Relaxed structures: Pm-3m CsCl(110) on P-421m BaS3(001)

6 cells of CsCl(110) on 3 of BaS3(001), with [1-11] along [100]; the film is strained by +2.8% and −3.1% in the plane and +0.1% along its normal. The learned potential PET-MAD placed the film on the substrate, for up to three pairs of terminations. DFT then relaxed up to 6 Å on each side of the interface, with the rest of the substrate held and the rest of the film rigid, and the same atoms of each slab alone.

The interface (30 Ba, 42 Cl, 42 Cs and 90 S atoms), relaxed in r2SCAN+rVV10:
204
Lattice="6.8689 0 0 0 20.6065 0 0 0 56" pbc="T T F"
S 5.651 2.229 7.444
S 5.651 9.098 7.444
S 5.651 15.967 7.444
S 1.2 4.654 7.457
S 1.2 11.523 7.457
S 1.2 18.392 7.457
S 6.857 3.438 8.621
S 6.857 10.306 8.621
S 6.857 17.175 8.621
Ba 6.864 0.014 9.311
Ba 3.431 3.442 9.309
Ba 6.864 6.883 9.311
Ba 3.431 10.311 9.309
Ba 6.864 13.752 9.311
Ba 3.431 17.18 9.309
S 3.437 0.001 10.181
S 3.437 6.87 10.181
S 3.437 13.739 10.181
S 2.197 1.24 11.283
S 4.675 5.627 11.279
S 2.197 8.108 11.283
S 4.675 12.496 11.279
S 2.197 14.977 11.283
S 4.675 19.365 11.279
S 5.623 2.189 11.545
S 1.236 4.675 11.542
S 5.623 9.058 11.545
S 1.236 11.544 11.542
S 5.623 15.927 11.545
S 1.236 18.413 11.542
S 6.867 3.432 12.66
S 6.867 10.301 12.66
S 6.867 17.169 12.66
Ba 0 0 13.521
Ba 3.434 3.434 13.521
Ba 0 6.869 13.521
Ba 3.434 10.303 13.521
Ba 0 13.738 13.521
Ba 3.434 17.172 13.521
S 3.434 0 14.384
S 3.434 6.869 14.384
S 3.434 13.738 14.384
S 2.204 1.231 15.507
S 4.665 5.638 15.507
S 2.204 8.1 15.507
S 4.665 12.507 15.507
S 2.204 14.969 15.507
S 4.665 19.376 15.507
S 5.638 2.204 15.698
S 1.231 4.665 15.698
S 5.638 9.072 15.698
S 1.231 11.534 15.698
S 5.638 15.941 15.698
S 1.231 18.403 15.698
S 0 3.434 16.82
S 0 10.303 16.82
S 0 17.172 16.82
Ba 0 0 17.684
Ba 3.434 3.434 17.684
Ba 0 6.869 17.684
Ba 3.434 10.303 17.684
Ba 0 13.738 17.684
Ba 3.434 17.172 17.684
S 3.434 0 18.548
S 3.434 6.869 18.548
S 3.434 13.738 18.548
S 2.204 1.231 19.671
S 4.665 5.638 19.671
S 2.204 8.1 19.671
S 4.665 12.507 19.671
S 2.204 14.969 19.671
S 4.665 19.376 19.671
S 5.638 2.204 19.862
S 1.231 4.665 19.862
S 5.638 9.072 19.862
S 1.231 11.534 19.862
S 5.638 15.941 19.862
S 1.231 18.403 19.862
S 0 3.434 20.984
S 0 10.303 20.984
S 0 17.172 20.984
Ba 0 0 21.848
Ba 3.434 3.434 21.848
Ba 0 6.869 21.848
Ba 3.434 10.303 21.848
Ba 0 13.738 21.848
Ba 3.434 17.172 21.848
S 3.434 0.001 22.679
S 3.42 6.873 22.692
S 3.453 13.731 22.685
S 2.188 1.23 23.803
S 4.651 5.62 23.811
S 2.18 8.106 23.817
S 4.693 12.501 23.813
S 2.22 14.984 23.801
S 4.684 19.374 23.794
S 5.609 2.188 24.115
S 1.217 4.671 24.094
S 5.632 9.053 24.109
S 1.242 11.553 24.118
S 5.654 15.935 24.071
S 1.261 18.418 24.098
S 6.851 3.436 25.208
S 0.001 10.3 25.215
S 0.019 17.167 25.188
Ba 3.513 17.218 26.049
Ba 3.356 3.382 26.072
Ba 6.786 6.811 26.099
Ba 3.451 10.314 26.07
Ba 0.094 13.813 26.084
Ba 6.867 20.594 26.059
S 3.336 6.829 26.681
S 3.546 13.806 26.672
S 3.441 20.578 26.756
S 2.144 8.105 27.82
S 4.733 12.531 27.82
S 2.212 1.18 27.933
S 4.521 5.631 27.904
S 2.355 14.993 27.896
S 4.674 19.384 27.941
Cl 5.987 17.26 30.831
Cl 1.288 3.485 30.88
Cl 3.645 10.361 31.046
Cs 2.56 17.288 31.049
Cs 0.206 0.07 31.078
Cs 4.724 3.485 31.077
Cs 2.599 6.924 31.107
Cl 6.035 6.982 31.116
Cs 0.21 10.362 31.116
Cs 4.664 13.807 31.117
Cl 1.226 13.74 31.166
Cl 3.645 0.088 31.265
Cs 0.218 5.224 33.918
Cl 3.651 5.193 33.95
Cs 0.192 15.53 33.915
Cl 3.628 15.566 33.94
Cl 1.34 18.941 33.942
Cs 2.482 1.8 33.973
Cl 5.937 1.81 33.953
Cl 1.368 8.663 33.975
Cs 4.797 8.664 33.959
Cs 2.474 12.075 33.97
Cl 5.901 12.076 33.98
Cs 4.793 18.958 33.97
Cs 0.203 0.072 36.85
Cl 3.638 0.072 36.85
Cl 1.348 3.506 36.85
Cs 4.782 3.506 36.85
Cs 2.493 6.941 36.85
Cl 5.927 6.941 36.85
Cs 0.203 10.375 36.85
Cl 3.638 10.375 36.85
Cl 1.348 13.809 36.85
Cs 4.782 13.809 36.85
Cs 2.493 17.244 36.85
Cl 5.927 17.244 36.85
Cs 2.493 1.789 39.748
Cl 5.927 1.789 39.748
Cs 0.203 5.223 39.748
Cl 3.638 5.223 39.748
Cl 1.348 8.658 39.748
Cs 4.782 8.658 39.748
Cs 2.493 12.092 39.748
Cl 5.927 12.092 39.748
Cs 0.203 15.527 39.748
Cl 3.638 15.527 39.748
Cl 1.348 18.961 39.748
Cs 4.782 18.961 39.748
Cs 0.203 0.072 42.645
Cl 3.638 0.072 42.645
Cl 1.348 3.506 42.645
Cs 4.782 3.506 42.645
Cs 2.493 6.941 42.645
Cl 5.927 6.941 42.645
Cs 0.203 10.375 42.645
Cl 3.638 10.375 42.645
Cl 1.348 13.809 42.645
Cs 4.782 13.809 42.645
Cs 2.493 17.244 42.645
Cl 5.927 17.244 42.645
Cs 2.5 1.783 45.558
Cl 5.928 1.792 45.576
Cs 0.21 5.218 45.558
Cl 3.639 5.227 45.576
Cl 1.349 8.661 45.576
Cs 4.79 8.652 45.558
Cs 2.5 12.086 45.558
Cl 5.928 12.096 45.576
Cs 0.21 15.521 45.558
Cl 3.639 15.53 45.576
Cl 1.349 18.965 45.576
Cs 4.79 18.955 45.558
Cl 3.634 0.072 48.434
Cl 1.345 3.507 48.434
Cl 5.924 6.941 48.434
Cl 3.634 10.376 48.434
Cl 1.345 13.81 48.434
Cl 5.924 17.244 48.434
Cs 0.202 0.071 48.453
Cs 4.782 3.505 48.453
Cs 2.492 6.94 48.453
Cs 0.202 10.374 48.453
Cs 4.782 13.808 48.453
Cs 2.492 17.243 48.453

The strained slab of Pm-3m CsCl(110) alone (42 Cl and 42 Cs atoms), relaxed in r2SCAN+rVV10:
84
Lattice="6.8689 0 0 0 20.6065 0 0 0 30.72" pbc="T T F"
Cs 2.5 6.951 6.644
Cs 0.213 10.371 6.65
Cs 2.501 17.245 6.646
Cs 0.21 0.077 6.655
Cl 3.642 0.075 6.669
Cl 1.337 3.507 6.668
Cs 4.78 3.506 6.655
Cl 5.93 6.951 6.672
Cl 3.646 10.378 6.671
Cl 1.349 13.81 6.669
Cs 4.788 13.81 6.655
Cl 5.93 17.25 6.665
Cs 2.493 1.798 9.55
Cl 5.925 1.792 9.54
Cs 0.201 5.235 9.548
Cl 3.632 5.23 9.53
Cl 1.349 8.665 9.531
Cs 2.493 12.1 9.537
Cl 5.929 12.098 9.539
Cs 0.206 15.539 9.547
Cl 3.638 15.531 9.531
Cl 1.357 18.963 9.533
Cs 4.79 18.97 9.549
Cs 4.783 8.671 9.554
Cs 0.206 0.08 12.473
Cl 3.641 0.08 12.473
Cl 1.351 3.514 12.473
Cs 4.785 3.514 12.473
Cs 2.496 6.949 12.473
Cl 5.93 6.949 12.473
Cs 0.206 10.383 12.473
Cl 3.641 10.383 12.473
Cl 1.351 13.817 12.473
Cs 4.785 13.817 12.473
Cs 2.496 17.252 12.473
Cl 5.93 17.252 12.473
Cs 2.496 1.797 15.371
Cl 5.93 1.797 15.371
Cs 0.206 5.231 15.371
Cl 3.641 5.231 15.371
Cl 1.351 8.666 15.371
Cs 4.785 8.666 15.371
Cs 2.496 12.1 15.371
Cl 5.93 12.1 15.371
Cs 0.206 15.535 15.371
Cl 3.641 15.535 15.371
Cl 1.351 18.969 15.371
Cs 4.785 18.969 15.371
Cs 0.206 0.08 18.269
Cl 3.641 0.08 18.269
Cl 1.351 3.514 18.269
Cs 4.785 3.514 18.269
Cs 2.496 6.949 18.269
Cl 5.93 6.949 18.269
Cs 0.206 10.383 18.269
Cl 3.641 10.383 18.269
Cl 1.351 13.817 18.269
Cs 4.785 13.817 18.269
Cs 2.496 17.252 18.269
Cl 5.93 17.252 18.269
Cs 2.503 1.791 21.182
Cl 5.931 1.8 21.199
Cs 0.213 5.226 21.182
Cl 3.642 5.235 21.199
Cl 1.352 8.669 21.199
Cs 4.792 8.66 21.182
Cs 2.503 12.095 21.182
Cl 5.931 12.104 21.199
Cs 0.213 15.529 21.182
Cl 3.642 15.538 21.199
Cl 1.352 18.973 21.199
Cs 4.792 18.963 21.182
Cs 0.205 0.079 24.076
Cl 3.637 0.08 24.057
Cl 1.347 3.515 24.057
Cs 4.784 3.513 24.076
Cs 2.495 6.948 24.076
Cl 5.927 6.949 24.057
Cs 0.205 10.382 24.076
Cl 3.637 10.384 24.057
Cl 1.347 13.818 24.057
Cs 4.784 13.816 24.076
Cs 2.495 17.251 24.076
Cl 5.927 17.252 24.057
